Relaxed structures from a DFT study of Se on Ge's site at the extrinsic stacking fault on (111) in Ge (Fd-3m)

They can include metastable forms, forms that only their symmetry keeps from distorting, and reference structures, such as a clean host or a free molecule. Many lattices were held, and may come from another functional. Learned potentials proposed many of the starting structures, and made any amorphous part.

A periodic cell with the fault and a point defect at one site (167 Ge and 1 Se atoms), relaxed in r2SCAN:
168
Lattice="12.0491 -6.9566 0 0 13.9131 0 0 0 22.9983" pbc="T T T"
Ge 10.037 -3.477 2.433
Ge 0 0.001 2.435
Ge 4.015 0.005 2.435
Ge 8.031 0.001 2.435
Ge 12.046 0.003 2.432
Ge 2.012 3.476 2.435
Ge 6.02 3.477 2.434
Ge 10.043 3.48 2.432
Ge 4.015 6.956 2.436
Ge 8.034 6.959 2.432
Ge 2.006 10.433 2.432
Ge 6.025 10.432 2.432
Ge 12.048 -4.633 3.246
Ge 2.01 -1.161 3.246
Ge 6.022 -1.162 3.245
Ge 8.034 2.323 3.246
Ge 2.003 5.797 3.246
Ge 6.028 5.797 3.246
Ge 8.032 -4.637 3.255
Ge 10.04 -1.158 3.252
Ge 4.017 2.32 3.264
Ge 10.041 5.799 3.252
Ge -0.001 9.276 3.254
Ge 4.017 9.276 3.252
Ge 8.031 -4.638 5.714
Ge 12.038 -4.63 5.701
Ge 6.022 -1.171 5.701
Ge 10.035 -1.156 5.711
Ge 4.016 2.32 5.737
Ge 8.041 2.326 5.7
Ge 12.047 2.319 5.714
Ge 1.996 5.803 5.701
Ge 6.034 5.803 5.701
Ge 10.044 5.801 5.711
Ge 4.015 9.27 5.711
Ge 2.008 12.743 5.701
Ge 10.041 -5.795 6.533
Ge 8.032 -2.318 6.532
Ge 12.045 -2.316 6.527
Ge 1.983 1.146 6.511
Ge 6.05 1.145 6.509
Ge 10.038 1.161 6.533
Ge 8.036 4.641 6.527
Ge 4.015 4.668 6.51
Ge 2.007 8.117 6.533
Ge 6.024 8.115 6.534
Ge 0.001 11.595 6.533
Ge 4.015 11.591 6.527
Ge 8.037 -2.327 9.007
Ge 12.04 -2.314 9.008
Ge 1.852 1.072 8.952
Ge 6.174 1.071 8.952
Ge 10.046 1.16 9.01
Ge 8.037 4.642 9.007
Ge 12.042 4.632 9.009
Ge 4.011 4.813 8.953
Ge 2.001 8.126 9.008
Ge 6.025 8.123 9.011
Ge 10.031 8.116 9.009
Ge 4.014 11.587 9.008
Ge 8.032 -4.637 9.833
Ge 12.016 -4.627 9.846
Ge 6.031 -1.192 9.844
Ge 10.03 -1.155 9.834
Se 4.013 2.32 9.829
Ge 8.06 2.329 9.844
Ge 1.982 5.822 9.845
Ge 6.045 5.818 9.844
Ge 10.046 5.802 9.834
Ge -0.001 9.277 9.833
Ge 4.012 9.267 9.834
Ge 1.999 12.724 9.845
Ge 8.031 -4.636 12.289
Ge 12.04 -4.643 12.299
Ge 6.033 -1.161 12.297
Ge 10.042 -1.16 12.29
Ge 8.038 2.314 12.297
Ge 12.048 2.321 12.289
Ge 2.01 5.809 12.298
Ge 6.021 5.808 12.297
Ge 10.037 5.797 12.29
Ge 4.014 9.281 12.29
Ge 1.997 12.752 12.298
Ge 4.013 2.32 12.418
Ge 10.035 -3.477 13.12
Ge 4.015 -0.025 13.127
Ge 8.037 -0.002 13.123
Ge 12.044 0.003 13.118
Ge 1.983 3.494 13.128
Ge 6.043 3.492 13.127
Ge 10.042 3.48 13.118
Ge 4.015 6.965 13.123
Ge 8.033 6.96 13.118
Ge 12.041 6.954 13.124
Ge 2.004 10.433 13.119
Ge 6.023 10.433 13.118
Ge 10.036 -3.478 15.6
Ge 4.012 -0.008 15.607
Ge 8.03 0 15.605
Ge 12.046 0.002 15.598
Ge 1.997 3.482 15.608
Ge 6.028 3.482 15.606
Ge 10.039 3.478 15.599
Ge 4.013 6.958 15.605
Ge 8.03 6.958 15.599
Ge 12.045 6.957 15.605
Ge 2.004 10.434 15.599
Ge 6.022 10.435 15.598
Ge 8.03 -4.637 16.421
Ge 12.041 -4.638 16.427
Ge 6.025 -1.162 16.425
Ge 10.04 -1.159 16.422
Ge 4.013 2.319 16.413
Ge 8.034 2.318 16.425
Ge 12.046 2.32 16.421
Ge 2.004 5.803 16.426
Ge 6.022 5.802 16.425
Ge 10.037 5.797 16.421
Ge 4.014 9.278 16.422
Ge 2.002 12.751 16.427
Ge 12.046 -4.638 18.882
Ge 6.024 -1.16 18.881
Ge 10.04 -1.159 18.88
Ge 4.014 2.319 18.875
Ge 8.031 2.319 18.882
Ge 12.046 2.319 18.879
Ge 2.006 5.799 18.881
Ge 6.022 5.798 18.882
Ge 10.039 5.798 18.879
Ge 4.014 9.276 18.88
Ge 8.03 9.275 18.879
Ge 2.005 12.753 18.882
Ge 10.038 -5.797 19.699
Ge 4.015 -2.318 19.698
Ge 8.032 -2.319 19.698
Ge 12.048 -2.318 19.699
Ge 2.007 1.16 19.696
Ge 6.022 1.16 19.696
Ge 10.04 1.16 19.698
Ge 4.014 4.637 19.696
Ge 8.031 4.639 19.698
Ge 12.046 4.638 19.698
Ge 2.006 8.118 19.698
Ge 6.023 8.117 19.698
Ge 10.039 -5.797 22.157
Ge 4.015 -2.319 22.157
Ge 8.032 -2.318 22.156
Ge 12.048 -2.318 22.157
Ge 2.007 1.16 22.155
Ge 6.023 1.159 22.155
Ge 10.039 1.16 22.156
Ge 4.015 4.638 22.155
Ge 8.031 4.638 22.156
Ge 12.047 4.638 22.156
Ge 2.007 8.117 22.156
Ge 6.022 8.116 22.156
Ge 6.024 -3.479 22.973
Ge 10.039 -3.477 22.974
Ge -0.001 0.001 22.975
Ge 4.016 0.002 22.974
Ge 8.032 0 22.975
Ge 12.047 0.002 22.973
Ge 2.008 3.478 22.975
Ge 6.023 3.478 22.974
Ge 10.041 3.479 22.973
Ge 4.015 6.957 22.976
Ge 8.032 6.958 22.974
Ge 2.007 10.435 22.973

A periodic cell with the fault and a point defect at one site (167 Ge and 1 Se atoms), relaxed in r2SCAN:
168
Lattice="12.0491 -6.9566 0 0 13.9131 0 0 0 22.9983" pbc="T T T"
Ge 6.028 -3.48 2.438
Ge 10.037 -3.474 2.428
Ge 0.002 -0.002 2.44
Ge 4.02 -0.002 2.44
Ge 8.036 -0.001 2.439
Ge 2.011 3.477 2.441
Ge 6.038 3.482 2.422
Ge 10.047 3.476 2.437
Ge 0.004 6.954 2.437
Ge 4.022 6.953 2.438
Ge 8.039 6.957 2.439
Ge 2.014 10.423 2.426
Ge 12.046 -4.636 3.245
Ge 4.03 2.323 3.239
Ge 8.039 2.32 3.25
Ge 6.033 5.796 3.249
Ge 2.011 12.744 3.243
Ge 8.036 -4.637 3.253
Ge 6.029 -1.162 3.256
Ge 10.044 -1.159 3.252
Ge 2.013 5.797 3.255
Ge 10.045 5.794 3.255
Ge 0.006 9.272 3.251
Ge 4.021 9.271 3.251
Ge 8.033 -4.637 5.711
Ge 12.03 -4.625 5.699
Ge 6.033 -1.164 5.713
Ge 10.042 -1.157 5.709
Ge 4.053 2.335 5.692
Ge 8.043 2.321 5.707
Ge 2.012 5.799 5.712
Ge 6.034 5.801 5.706
Ge 10.042 5.794 5.711
Ge 0.004 9.269 5.708
Ge 4.021 9.268 5.708
Ge 2.014 12.723 5.697
Ge 2.021 1.162 6.337
Ge 8.041 -2.32 6.539
Ge 6.04 1.156 6.531
Ge 10.046 1.159 6.533
Ge 0.002 4.645 6.534
Ge 4.025 4.646 6.529
Ge 8.036 4.637 6.536
Ge 2.013 8.117 6.537
Ge 6.03 8.115 6.534
Ge 10.039 8.113 6.534
Ge -0.001 11.588 6.532
Ge 4.027 11.586 6.533
Ge 8.043 -2.323 9.019
Ge 12.043 -2.29 9.009
Ge 6.056 1.146 9.007
Se 2.021 1.158 9.007
Ge 10.041 1.157 9.013
Ge 8.029 4.632 9.017
Ge 12.027 4.617 9.007
Ge 4.023 4.668 9.005
Ge 2.012 8.122 9.018
Ge 6.028 8.112 9.013
Ge 10.018 8.105 9.009
Ge 4.042 11.567 9.009
Ge 10.037 -1.152 9.847
Ge 8.044 2.319 9.845
Ge 2.009 5.804 9.85
Ge 6.033 5.801 9.845
Ge 10.037 5.792 9.85
Ge -0.001 9.266 9.844
Ge 4.025 9.261 9.847
Ge 8.029 9.275 9.846
Ge 11.93 -4.565 9.886
Ge 6.033 -1.167 9.851
Ge 4.152 2.394 9.885
Ge 2.014 12.601 9.887
Ge 8.038 -4.641 12.3
Ge 12.044 -4.635 12.322
Ge 6.034 -1.166 12.304
Ge 10.045 -1.162 12.3
Ge 4.022 2.319 12.323
Ge 8.033 2.315 12.299
Ge 2.011 5.805 12.303
Ge 6.025 5.794 12.298
Ge 10.035 5.791 12.303
Ge 0.003 9.276 12.298
Ge 4.02 9.274 12.299
Ge 2.01 12.742 12.323
Ge 10.035 -3.475 13.137
Ge 4.025 -0.009 13.121
Ge 8.038 -0.002 13.128
Ge 2.008 3.486 13.122
Ge 6.033 3.479 13.133
Ge 10.041 3.472 13.126
Ge 12.043 6.95 13.12
Ge -0.001 6.958 13.126
Ge 4.021 6.957 13.127
Ge 8.03 6.955 13.127
Ge 2.011 10.422 13.136
Ge 6.028 10.428 13.127
Ge 10.033 -3.478 15.62
Ge 4.015 -0.003 15.603
Ge 8.034 -0.002 15.609
Ge 12.047 -0.004 15.607
Ge 2.006 3.475 15.604
Ge 6.029 3.477 15.617
Ge 10.041 3.472 15.607
Ge 4.019 6.954 15.608
Ge 8.031 6.955 15.608
Ge 2.008 10.423 15.618
Ge 6.024 10.431 15.608
Ge 0 13.911 15.603
Ge 12.048 -4.64 16.426
Ge 6.024 -1.161 16.424
Ge 10.041 -1.158 16.435
Ge 4.016 2.317 16.425
Ge 8.036 2.316 16.434
Ge 12.047 2.313 16.433
Ge 2.009 5.795 16.423
Ge 6.027 5.796 16.434
Ge 10.042 5.794 16.422
Ge 4.02 9.27 16.435
Ge 8.029 9.271 16.436
Ge 2.008 12.749 16.425
Ge 2.009 -1.161 18.883
Ge 6.024 -1.16 18.88
Ge 10.043 -1.16 18.889
Ge 0 2.317 18.884
Ge 4.016 2.317 18.883
Ge 8.035 2.314 18.888
Ge 2.01 5.793 18.879
Ge 6.026 5.797 18.888
Ge 10.045 5.796 18.877
Ge -0.001 9.272 18.888
Ge 4.022 9.274 18.888
Ge 8.032 9.272 18.89
Ge 4.018 -2.319 19.7
Ge 8.032 -2.319 19.696
Ge 2.009 1.157 19.702
Ge 6.025 1.158 19.699
Ge 10.043 1.157 19.708
Ge 0.004 4.636 19.7
Ge 4.017 4.636 19.699
Ge 8.038 4.637 19.695
Ge 2.012 8.112 19.695
Ge 6.026 8.113 19.709
Ge 10.043 8.113 19.7
Ge 0.002 11.593 19.698
Ge 10.043 -5.799 22.159
Ge 4.019 -2.321 22.158
Ge 8.032 -2.319 22.154
Ge 2.009 1.158 22.161
Ge 6.027 1.157 22.158
Ge 10.043 1.156 22.165
Ge 0.002 4.635 22.159
Ge 4.018 4.636 22.157
Ge 8.041 4.638 22.153
Ge 2.012 8.11 22.153
Ge 6.028 8.114 22.166
Ge 0.003 11.592 22.157
Ge 6.028 -3.479 22.979
Ge 10.04 -3.478 22.97
Ge 0.003 -0.003 22.979
Ge 4.018 -0.001 22.979
Ge 8.034 -0.002 22.979
Ge 2.011 3.477 22.98
Ge 6.033 3.479 22.965
Ge 10.045 3.477 22.978
Ge 0.005 6.955 22.978
Ge 4.019 6.954 22.978
Ge 8.038 6.954 22.979
Ge 2.012 10.429 22.967

A periodic cell with the fault and a point defect at one site (167 Ge and 1 Se atoms), relaxed in r2SCAN:
168
Lattice="12.0491 -6.9566 0 0 13.9131 0 0 0 22.9983" pbc="T T T"
Ge 10.035 -3.475 2.419
Ge 4.027 -0.007 2.432
Ge 8.037 -0.001 2.43
Ge 2.011 3.485 2.432
Ge 6.036 3.481 2.42
Ge 10.043 3.473 2.43
Ge 12.043 6.949 2.433
Ge 0.001 6.957 2.431
Ge 4.021 6.956 2.43
Ge 8.032 6.956 2.43
Ge 2.012 10.423 2.419
Ge 6.028 10.43 2.43
Ge 12.045 -4.636 3.226
Ge 4.027 2.321 3.225
Ge 10.036 5.79 3.249
Ge 2.011 12.743 3.227
Ge 8.038 -4.64 3.253
Ge 6.035 -1.166 3.251
Ge 10.045 -1.161 3.251
Ge 8.035 2.316 3.253
Ge 2.011 5.803 3.25
Ge 6.026 5.795 3.253
Ge 0.004 9.276 3.254
Ge 4.02 9.274 3.252
Ge 11.921 -4.561 5.665
Ge 6.034 -1.164 5.708
Ge 10.037 -1.151 5.707
Ge 8.047 2.318 5.71
Ge 4.153 2.394 5.663
Ge 2.012 5.803 5.707
Ge 6.034 5.805 5.71
Ge 10.038 5.792 5.705
Ge 0.001 9.266 5.712
Ge 4.025 9.263 5.708
Ge 8.027 9.275 5.711
Ge 2.014 12.601 5.666
Ge 8.044 -2.322 6.535
Ge 12.045 -2.288 6.546
Ge 6.057 1.15 6.546
Se 2.014 1.16 6.541
Ge 10.044 1.157 6.543
Ge 8.03 4.633 6.536
Ge 12.03 4.619 6.545
Ge 4.027 4.665 6.546
Ge 2.014 8.122 6.536
Ge 6.026 8.115 6.543
Ge 10.017 8.104 6.545
Ge 4.043 11.571 6.546
Ge 8.038 -2.32 9.016
Ge 6.036 1.157 9.022
Ge 10.044 1.158 9.022
Ge 0.001 4.644 9.022
Ge 4.023 4.644 9.022
Ge 8.035 4.635 9.016
Ge 12.048 4.631 9.021
Ge 2.012 8.117 9.016
Ge 6.027 8.114 9.022
Ge 10.037 8.113 9.022
Ge 4.026 11.587 9.022
Ge 2.011 1.158 9.206
Ge 8.031 -4.637 9.845
Ge 6.031 -1.162 9.843
Ge 10.039 -1.158 9.846
Ge 8.04 2.32 9.846
Ge 2.011 5.799 9.843
Ge 6.032 5.798 9.846
Ge 10.04 5.794 9.843
Ge 0.002 9.269 9.845
Ge 4.019 9.268 9.846
Ge 12.027 -4.625 9.855
Ge 4.044 2.331 9.856
Ge 2.011 12.723 9.855
Ge 8.034 -4.637 12.298
Ge 12.044 -4.634 12.306
Ge 6.029 -1.161 12.297
Ge 10.043 -1.159 12.298
Ge 4.028 2.322 12.307
Ge 8.037 2.32 12.299
Ge 2.011 5.796 12.297
Ge 6.031 5.796 12.299
Ge 10.044 5.795 12.297
Ge 0.004 9.271 12.298
Ge 4.02 9.272 12.298
Ge 2.011 12.742 12.306
Ge 10.035 -3.474 13.128
Ge 0.004 -0.001 13.112
Ge 4.018 -0.002 13.112
Ge 8.036 0 13.117
Ge 2.011 3.475 13.112
Ge 6.036 3.482 13.129
Ge 10.045 3.476 13.117
Ge 0.001 6.954 13.118
Ge 4.021 6.954 13.117
Ge 8.036 6.957 13.117
Ge 2.012 10.421 13.128
Ge 6.026 10.432 13.117
Ge 10.038 -3.478 15.605
Ge 0.003 -0.001 15.593
Ge 4.017 -0.002 15.592
Ge 8.034 -0.001 15.597
Ge 2.009 3.475 15.593
Ge 6.03 3.478 15.606
Ge 10.044 3.476 15.597
Ge 0.001 6.953 15.597
Ge 4.019 6.954 15.597
Ge 8.035 6.955 15.597
Ge 2.01 10.427 15.606
Ge 6.025 10.433 15.597
Ge 2.011 -1.162 16.417
Ge 6.026 -1.16 16.413
Ge 10.042 -1.159 16.422
Ge 0.002 2.318 16.417
Ge 4.019 2.317 16.417
Ge 8.037 2.316 16.422
Ge 2.011 5.794 16.413
Ge 6.028 5.798 16.422
Ge 10.045 5.796 16.413
Ge 0.001 9.272 16.423
Ge 4.021 9.272 16.422
Ge 8.032 9.273 16.422
Ge 6.024 -1.16 18.869
Ge 10.043 -1.16 18.877
Ge 0.002 2.316 18.876
Ge 4.018 2.316 18.875
Ge 8.036 2.315 18.878
Ge 2.01 5.792 18.869
Ge 6.026 5.796 18.878
Ge 10.045 5.796 18.868
Ge 0 9.272 18.878
Ge 4.02 9.273 18.877
Ge 8.033 9.272 18.878
Ge 2.01 12.751 18.876
Ge 4.019 -2.32 19.691
Ge 8.032 -2.319 19.686
Ge 2.01 1.157 19.694
Ge 6.026 1.157 19.691
Ge 10.043 1.157 19.697
Ge 0.003 4.636 19.691
Ge 4.018 4.635 19.691
Ge 8.039 4.638 19.685
Ge 2.011 8.11 19.685
Ge 6.027 8.114 19.697
Ge 10.044 8.113 19.691
Ge 0.002 11.593 19.691
Ge 10.043 -5.799 22.148
Ge 4.02 -2.322 22.149
Ge 8.031 -2.319 22.142
Ge 6.029 1.158 22.149
Ge 0.003 4.637 22.149
Ge 4.02 4.636 22.148
Ge 8.041 4.638 22.142
Ge 2.011 8.109 22.142
Ge 0.002 11.591 22.149
Ge 2.011 1.157 22.154
Ge 10.044 1.157 22.153
Ge 6.028 8.114 22.153
Ge 6.029 -3.48 22.969
Ge 10.039 -3.477 22.957
Ge 0.002 -0.003 22.97
Ge 4.021 -0.002 22.969
Ge 8.036 -0.003 22.968
Ge 2.012 3.477 22.969
Ge 6.034 3.48 22.957
Ge 10.044 3.477 22.969
Ge 0.004 6.955 22.969
Ge 4.019 6.955 22.968
Ge 8.036 6.954 22.969
Ge 2.012 10.427 22.957

A periodic cell with the fault and a point defect at one site (167 Ge and 1 Se atoms), relaxed in r2SCAN:
168
Lattice="12.0491 -6.9566 0 0 13.9131 0 0 0 22.9983" pbc="T T T"
Ge 10.034 -3.475 2.434
Ge 4.014 -0.023 2.429
Ge 8.036 -0.002 2.435
Ge 12.043 0.005 2.435
Ge 1.984 3.493 2.428
Ge 6.043 3.492 2.429
Ge 10.042 3.481 2.435
Ge 4.014 6.965 2.434
Ge 8.033 6.961 2.435
Ge 12.041 6.955 2.434
Ge 2.004 10.432 2.434
Ge 6.023 10.432 2.434
Ge 4.013 2.321 3.127
Ge 8.031 -4.636 3.259
Ge 12.039 -4.641 3.252
Ge 6.032 -1.162 3.253
Ge 10.041 -1.159 3.263
Ge 8.038 2.315 3.254
Ge 12.047 2.321 3.259
Ge 2.007 5.809 3.253
Ge 6.022 5.809 3.253
Ge 10.036 5.798 3.262
Ge 4.014 9.281 3.262
Ge 1.997 12.751 3.253
Ge 8.033 -4.635 5.719
Ge 12.017 -4.627 5.709
Ge 6.031 -1.195 5.71
Ge 10.031 -1.155 5.723
Se 4.012 2.32 5.729
Ge 8.061 2.329 5.711
Ge 1.979 5.824 5.71
Ge 6.046 5.82 5.71
Ge 10.045 5.801 5.722
Ge 0 9.278 5.719
Ge 4.014 9.268 5.722
Ge 1.998 12.724 5.709
Ge 8.037 -2.328 6.547
Ge 12.041 -2.315 6.547
Ge 10.048 1.161 6.544
Ge 8.035 4.641 6.548
Ge 12.042 4.632 6.546
Ge 2.001 8.128 6.547
Ge 6.028 8.125 6.544
Ge 10.031 8.116 6.545
Ge 4.014 11.588 6.547
Ge 1.853 1.072 6.599
Ge 6.179 1.065 6.599
Ge 4.01 4.822 6.598
Ge 10.04 -5.795 9.021
Ge 8.031 -2.319 9.022
Ge 12.044 -2.316 9.027
Ge 1.983 1.146 9.04
Ge 6.049 1.144 9.04
Ge 10.039 1.162 9.021
Ge 8.035 4.64 9.026
Ge 4.014 4.669 9.039
Ge 2.006 8.117 9.021
Ge 6.024 8.116 9.021
Ge 0 11.594 9.021
Ge 4.015 11.591 9.026
Ge 8.031 -4.638 9.841
Ge 10.034 -1.156 9.843
Ge 4.015 2.32 9.815
Ge 12.047 2.319 9.841
Ge 10.043 5.8 9.842
Ge 4.015 9.271 9.842
Ge 12.038 -4.632 9.852
Ge 6.022 -1.171 9.852
Ge 8.04 2.325 9.852
Ge 1.995 5.803 9.852
Ge 6.032 5.803 9.851
Ge 2.007 12.743 9.851
Ge 8.032 -4.636 12.296
Ge 12.048 -4.632 12.304
Ge 2.011 -1.161 12.303
Ge 6.021 -1.161 12.304
Ge 10.039 -1.157 12.297
Ge 4.016 2.321 12.285
Ge 8.033 2.325 12.304
Ge 2.003 5.798 12.304
Ge 6.028 5.798 12.303
Ge 10.042 5.799 12.296
Ge -0.001 9.277 12.297
Ge 4.016 9.276 12.296
Ge 10.037 -3.475 13.121
Ge 0 0.002 13.116
Ge 4.015 0.006 13.12
Ge 8.03 0.002 13.117
Ge 12.045 0.003 13.122
Ge 2.01 3.478 13.12
Ge 6.02 3.478 13.12
Ge 10.043 3.481 13.121
Ge 4.015 6.957 13.116
Ge 8.035 6.959 13.121
Ge 2.007 10.433 13.121
Ge 6.023 10.433 13.121
Ge 6.023 -3.479 15.6
Ge 10.038 -3.477 15.6
Ge -0.001 0.002 15.596
Ge 4.015 0.002 15.599
Ge 8.03 0.002 15.596
Ge 12.046 0.002 15.6
Ge 2.007 3.479 15.599
Ge 6.022 3.479 15.598
Ge 10.041 3.48 15.6
Ge 4.014 6.957 15.596
Ge 8.032 6.958 15.599
Ge 2.007 10.435 15.599
Ge 8.032 -4.637 16.421
Ge 2.008 -1.158 16.419
Ge 6.024 -1.158 16.419
Ge 10.038 -1.157 16.419
Ge -0.001 2.32 16.42
Ge 4.015 2.321 16.423
Ge 8.032 2.32 16.419
Ge 2.008 5.799 16.42
Ge 6.023 5.799 16.419
Ge 10.042 5.8 16.418
Ge 0 9.277 16.422
Ge 4.016 9.275 16.419
Ge 8.03 -4.637 18.879
Ge 12.046 -4.636 18.878
Ge 2.006 -1.158 18.878
Ge 6.022 -1.159 18.878
Ge 10.035 -1.156 18.875
Ge 4.014 2.32 18.881
Ge 8.03 2.32 18.878
Ge 12.046 2.32 18.88
Ge 2.005 5.798 18.878
Ge 6.022 5.798 18.878
Ge 10.042 5.8 18.875
Ge 4.014 9.272 18.875
Ge 10.039 -5.795 19.697
Ge 8.03 -2.318 19.696
Ge 12.044 -2.316 19.692
Ge 2.006 1.161 19.698
Ge 6.023 1.161 19.698
Ge 10.039 1.161 19.697
Ge 4.014 4.64 19.698
Ge 8.034 4.641 19.691
Ge 12.048 4.639 19.697
Ge 2.006 8.117 19.696
Ge 6.023 8.117 19.696
Ge 4.014 11.592 19.691
Ge 12.04 -2.312 22.148
Ge 8.036 4.643 22.149
Ge 4.014 11.589 22.149
Ge 10.038 -5.795 22.155
Ge 8.03 -2.318 22.155
Ge 2.005 1.161 22.158
Ge 6.023 1.161 22.158
Ge 10.038 1.162 22.156
Ge 4.013 4.641 22.158
Ge 12.046 4.639 22.155
Ge 2.004 8.118 22.155
Ge 6.022 8.118 22.155
Ge 12.045 -6.955 22.974
Ge 6.023 -3.478 22.974
Ge 10.038 -3.475 22.973
Ge 4.014 -0.003 22.967
Ge 8.032 0.001 22.974
Ge 12.046 0.003 22.974
Ge 2.001 3.483 22.967
Ge 6.026 3.483 22.968
Ge 10.04 3.481 22.974
Ge 4.014 6.961 22.974
Ge 8.031 6.959 22.973
Ge 2.006 10.436 22.973

A periodic cell with the fault and a point defect at one site (167 Ge and 1 Se atoms), relaxed in r2SCAN:
168
Lattice="12.0491 -6.9566 0 0 13.9131 0 0 0 22.9983" pbc="T T T"
Ge 10.017 -3.462 2.43
Ge 4.041 0.01 2.431
Ge 8.035 -0.003 2.434
Ge 10.038 3.449 2.431
Ge 2.031 3.49 2.431
Ge 6.031 3.479 2.439
Ge -0.001 6.947 2.439
Ge 4.018 6.955 2.434
Ge 8.008 6.965 2.43
Se 12.047 6.952 2.442
Ge 2.013 10.402 2.431
Ge 6.018 10.435 2.439
Ge 12.047 -4.484 3.318
Ge 6.031 -1.163 3.259
Ge 10.038 -1.153 3.263
Ge 4.024 2.321 3.267
Ge 8.029 2.31 3.261
Ge 9.906 5.717 3.321
Ge 2.011 5.8 3.259
Ge 6.017 5.794 3.261
Ge 0 9.266 3.266
Ge 4.023 9.266 3.263
Ge 8.026 9.277 3.266
Ge 2.143 12.671 3.318
Ge 6.021 -1.162 5.716
Ge 10.041 -1.164 5.718
Ge 0.001 2.323 5.749
Ge 4.024 2.321 5.723
Ge 8.035 2.318 5.717
Ge 2.007 5.792 5.716
Ge 6.027 5.796 5.717
Ge 0 9.265 5.723
Ge 4.014 9.274 5.718
Ge 8.026 9.277 5.722
Ge 2.014 12.748 5.749
Ge 10.035 5.791 5.752
Ge 10.034 -5.794 6.546
Ge 8.032 -2.317 6.544
Ge 2.018 1.163 6.546
Ge 6.029 1.156 6.544
Ge 10.039 1.155 6.545
Ge 4.018 4.639 6.544
Ge 2.012 8.11 6.544
Ge 6.022 8.113 6.544
Ge 0.001 11.583 6.546
Ge 0 4.645 6.555
Ge 8.024 4.63 6.556
Ge 4.024 11.587 6.555
Ge 8.032 -2.32 9.025
Ge 2.008 1.156 9.027
Ge 6.026 1.156 9.025
Ge 10.04 1.156 9.026
Ge -0.001 4.642 9.036
Ge 4.016 4.636 9.025
Ge 8.025 4.631 9.037
Ge 2.009 8.112 9.025
Ge 6.023 8.112 9.026
Ge 10.04 8.113 9.027
Ge 0 11.591 9.028
Ge 4.022 11.587 9.037
Ge -0.001 2.317 9.846
Ge 4.017 2.316 9.845
Ge 10.037 5.793 9.845
Ge -0.001 9.27 9.846
Ge 8.03 9.273 9.846
Ge 2.01 12.749 9.846
Ge 6.027 -1.161 9.85
Ge 10.036 -1.161 9.85
Ge 8.032 2.311 9.851
Ge 2.011 5.795 9.85
Ge 6.019 5.796 9.851
Ge 4.015 9.267 9.851
Ge 6.028 -1.161 12.3
Ge 10.039 -1.162 12.3
Ge 0.001 2.315 12.298
Ge 4.019 2.316 12.299
Ge 8.035 2.312 12.3
Ge 2.012 5.794 12.301
Ge 6.023 5.796 12.3
Ge 10.042 5.794 12.298
Ge 0.001 9.27 12.3
Ge 4.016 9.269 12.3
Ge 8.033 9.273 12.299
Ge 2.009 12.75 12.299
Ge 10.042 -3.482 13.118
Ge 4.017 -0.004 13.118
Ge 8.034 -0.004 13.125
Ge 2.009 3.474 13.118
Ge 6.027 3.476 13.115
Ge 10.041 3.474 13.118
Ge 0 6.949 13.115
Ge 4.017 6.953 13.125
Ge 8.032 6.952 13.118
Ge 2.009 10.431 13.118
Ge 6.022 10.432 13.115
Ge 0 13.909 13.12
Ge 10.041 -3.482 15.598
Ge 4.017 -0.003 15.598
Ge 8.033 -0.004 15.604
Ge 2.01 3.474 15.598
Ge 6.029 3.476 15.594
Ge 10.041 3.473 15.598
Ge 0 6.949 15.594
Ge 4.017 6.952 15.604
Ge 8.032 6.953 15.598
Ge 2.009 10.429 15.599
Ge 6.022 10.432 15.594
Ge 0.001 13.909 15.601
Ge 6.025 -1.163 16.421
Ge 10.042 -1.163 16.421
Ge 0.001 2.316 16.42
Ge 4.023 2.318 16.412
Ge 8.034 2.315 16.421
Ge 2.009 5.793 16.421
Ge 6.026 5.794 16.422
Ge 10.041 5.793 16.42
Ge 0.001 9.266 16.412
Ge 4.018 9.272 16.421
Ge 8.029 9.274 16.412
Ge 2.01 12.749 16.42
Ge 8.026 -4.634 18.864
Ge 6.027 -1.162 18.878
Ge 10.042 -1.162 18.877
Ge 0.002 2.316 18.878
Ge 4.027 2.321 18.864
Ge 8.034 2.316 18.878
Ge 2.01 5.794 18.877
Ge 6.026 5.794 18.878
Ge 10.042 5.794 18.878
Ge 0.003 9.262 18.865
Ge 4.018 9.272 18.877
Ge 2.01 12.75 18.878
Ge 8.034 -2.321 19.692
Ge 2.018 1.161 19.68
Ge 6.027 1.157 19.692
Ge 10.044 1.156 19.691
Ge 0.002 4.636 19.693
Ge 4.019 4.635 19.692
Ge 8.034 4.634 19.693
Ge 2.011 8.112 19.692
Ge 6.027 8.114 19.691
Ge 10.036 8.117 19.68
Ge 0.002 11.583 19.68
Ge 4.019 11.591 19.693
Ge 10.02 -5.787 22.135
Ge 2.032 1.17 22.134
Ge 0.002 11.566 22.135
Ge 4.024 -2.324 22.151
Ge 8.032 -2.319 22.151
Ge 6.029 1.158 22.151
Ge 10.042 1.155 22.151
Ge 0.002 4.642 22.151
Ge 4.02 4.637 22.151
Ge 8.029 4.632 22.151
Ge 2.011 8.111 22.151
Ge 6.024 8.114 22.151
Ge 0.003 -0.002 22.811
Ge 10.046 -3.473 22.97
Ge 4.023 -0.007 22.97
Ge 8.036 -0.002 22.973
Ge 2.008 3.483 22.97
Ge 6.024 3.474 22.978
Ge 10.036 3.475 22.97
Ge 8.03 6.949 22.97
Ge 0.002 6.958 22.978
Ge 4.019 6.954 22.973
Ge 2.018 10.431 22.97
Ge 6.029 10.431 22.978
